Relaxed crystal structures

Y5W2O12 (C2/m), relaxed in r2SCAN+U:
{"group": "C2/m", "cell": {"a": 12.304, "b": 5.716, "c": 7.526, "beta": 108.02}, "sites": [["Y", "2a", 0, 0, 0], ["Y", "4i", 0.3047, 0, 0.139], ["Y", "4i", 0.3136, 0, 0.6773], ["W", "4h", 0, 0.2175, 0.5], ["O", "4i", 0.0009, 0, 0.294], ["O", "4i", 0.4996, 0, 0.3196], ["O", "8j", 0.1549, 0.2523, 0.0749], ["O", "8j", 0.1637, 0.2563, 0.5832]]}

YCoW2O8 (P-1), relaxed in r2SCAN+U:
{"group": "P-1", "cell": {"a": 9.757, "b": 5.59, "c": 5.14, "alpha": 90.9, "beta": 94.13, "gamma": 90.33}, "sites": [["Co", "2i", 0.0026, 0.1611, 0.2512], ["Y", "2i", 0.5, 0.229, 0.2445], ["W", "2i", 0.234, 0.6751, 0.2808], ["W", "2i", 0.2403, 0.3167, 0.7728], ["O", "2i", 0.1091, 0.124, 0.6181], ["O", "2i", 0.1163, 0.866, 0.104], ["O", "2i", 0.1455, 0.3799, 0.1086], ["O", "2i", 0.143, 0.6186, 0.5857], ["O", "2i", 0.3743, 0.0915, 0.8958], ["O", "2i", 0.3649, 0.8953, 0.3963], ["O", "2i", 0.3647, 0.4309, 0.5217], ["O", "2i", 0.3597, 0.5675, 0.0206]]}
